Relaxed crystal structures

Ti4Mn2C (Fd-3m), relaxed in r2SCAN:
{"group": "Fd-3m", "origin": 2, "cell": {"a": 11.617}, "sites": [["Ti", "48f", 0.3101, 0.125, 0.125], ["Ti", "16d", 0.5, 0.5, 0.5], ["Mn", "32e", 0.2903, 0.2903, 0.2903], ["C", "16c", 0, 0, 0]]}

Ti5Mn3C (P4/mmm), relaxed in r2SCAN:
{"group": "P4/mmm", "cell": {"a": 3.036, "c": 13.186}, "sites": [["Ti", "1a", 0, 0, 0], ["C", "1c", 0.5, 0.5, 0], ["Ti", "2h", 0.5, 0.5, 0.1621], ["Mn", "2g", 0, 0, 0.2664], ["Ti", "2h", 0.5, 0.5, 0.3774], ["Mn", "1b", 0, 0, 0.5]]}

Ti5Mn3C (P4/mmm), relaxed in PBEsol:
{"group": "P4/mmm", "cell": {"a": 2.982, "c": 12.855}, "sites": [["Ti", "1a", 0, 0, 0], ["C", "1c", 0.5, 0.5, 0], ["Ti", "2h", 0.5, 0.5, 0.1664], ["Mn", "2g", 0, 0, 0.2681], ["Ti", "2h", 0.5, 0.5, 0.3874], ["Mn", "1b", 0, 0, 0.5]]}

Ti10Mn7C2 (I4/mmm), relaxed in r2SCAN:
{"group": "I4/mmm", "cell": {"a": 3.039, "c": 55.035}, "sites": [["Mn", "2a", 0, 0, 0], ["Mn", "4e", 0, 0, 0.0552], ["Mn", "4e", 0, 0, 0.1105], ["Mn", "4e", 0, 0, 0.1663], ["Ti", "4e", 0, 0, 0.4713], ["Ti", "4e", 0, 0, 0.4183], ["Ti", "4e", 0, 0, 0.3602], ["Ti", "4e", 0, 0, 0.3087], ["Ti", "4e", 0, 0, 0.2315], ["C", "4e", 0, 0, 0.2704]]}

Ti10Cr2Mn5C2 (I4/mmm), relaxed in r2SCAN:
{"group": "I4/mmm", "cell": {"a": 3.049, "c": 55.461}, "sites": [["Mn", "2a", 0, 0, 0], ["Mn", "4e", 0, 0, 0.0546], ["Mn", "4e", 0, 0, 0.109], ["Cr", "4e", 0, 0, 0.1647], ["Ti", "4e", 0, 0, 0.4736], ["Ti", "4e", 0, 0, 0.4172], ["Ti", "4e", 0, 0, 0.3641], ["Ti", "4e", 0, 0, 0.3081], ["Ti", "4e", 0, 0, 0.2317], ["C", "4e", 0, 0, 0.2702]]}

Ti3VMn2C (Fd-3m), relaxed in r2SCAN:
{"group": "Fd-3m", "origin": 2, "cell": {"a": 11.509}, "sites": [["Ti", "48f", 0.3107, 0.125, 0.125], ["V", "16d", 0.5, 0.5, 0.5], ["Mn", "32e", 0.2928, 0.2928, 0.2928], ["C", "16c", 0, 0, 0]]}

Ti3CrMn2C (Fd-3m), relaxed in r2SCAN:
{"group": "Fd-3m", "origin": 2, "cell": {"a": 11.48}, "sites": [["Ti", "48f", 0.3103, 0.125, 0.125], ["Cr", "16d", 0.5, 0.5, 0.5], ["Mn", "32e", 0.294, 0.294, 0.294], ["C", "16c", 0, 0, 0]]}

Ti3VFe2C (Fd-3m), relaxed in r2SCAN:
{"group": "Fd-3m", "origin": 2, "cell": {"a": 11.338}, "sites": [["Ti", "48f", 0.3137, 0.125, 0.125], ["V", "16d", 0.5, 0.5, 0.5], ["Fe", "32e", 0.2947, 0.2947, 0.2947], ["C", "16c", 0, 0, 0]]}

ZrTi5V2Mn4C2 (I-4m2), relaxed in r2SCAN:
{"group": "I-4m2", "cell": {"a": 8.264, "c": 11.599}, "sites": [["Zr", "4e", 0, 0, 0.187], ["Ti", "8g", 0.1888, 0.1888, 0], ["Ti", "4f", 0, 0.5, 0.439], ["Ti", "8h", 0.1814, 0.6814, 0.25], ["V", "8i", 0.7491, 0, 0.376], ["Mn", "8i", 0.3388, 0, 0.1676], ["Mn", "8i", 0.1638, 0, 0.581], ["C", "8i", 0.741, 0, 0.8781]]}

Ti3VCrMnC (F-43m), relaxed in r2SCAN:
{"group": "F-43m", "cell": {"a": 11.537}, "sites": [["Ti", "24f", 0.1864, 0, 0], ["Ti", "24g", 0.9349, 0.25, 0.25], ["V", "16e", 0.3752, 0.3752, 0.3752], ["Mn", "16e", 0.1672, 0.1672, 0.1672], ["Cr", "16e", 0.585, 0.585, 0.585], ["C", "16e", 0.8755, 0.8755, 0.8755]]}

Ti3VMn2C (Fd-3m), relaxed in PBEsol:
{"group": "Fd-3m", "origin": 2, "cell": {"a": 11.16}, "sites": [["Ti", "48f", 0.3153, 0.125, 0.125], ["V", "16d", 0.5, 0.5, 0.5], ["Mn", "32e", 0.2952, 0.2952, 0.2952], ["C", "16c", 0, 0, 0]]}

Ti3VMn2C (Fd-3m), no spin, relaxed in r2SCAN:
{"group": "Fd-3m", "origin": 2, "cell": {"a": 11.24}, "sites": [["Ti", "48f", 0.3157, 0.125, 0.125], ["V", "16d", 0.5, 0.5, 0.5], ["Mn", "32e", 0.2955, 0.2955, 0.2955], ["C", "16c", 0, 0, 0]]}

Ti3VMn2C (P4/mmm), relaxed in r2SCAN:
{"group": "P4/mmm", "cell": {"a": 3.038, "c": 10.29}, "sites": [["Ti", "1a", 0, 0, 0], ["C", "1c", 0.5, 0.5, 0], ["Ti", "2h", 0.5, 0.5, 0.2053], ["Mn", "2g", 0, 0, 0.359], ["V", "1d", 0.5, 0.5, 0.5]]}

Ti3VMn2C (F-43m), relaxed in r2SCAN:
{"group": "F-43m", "cell": {"a": 11.492}, "sites": [["Ti", "24f", 0.1858, 0, 0], ["Ti", "24g", 0.9354, 0.25, 0.25], ["Mn", "16e", 0.376, 0.376, 0.376], ["Mn", "16e", 0.1692, 0.1692, 0.1692], ["V", "16e", 0.5831, 0.5831, 0.5831], ["C", "16e", 0.8751, 0.8751, 0.8751]]}
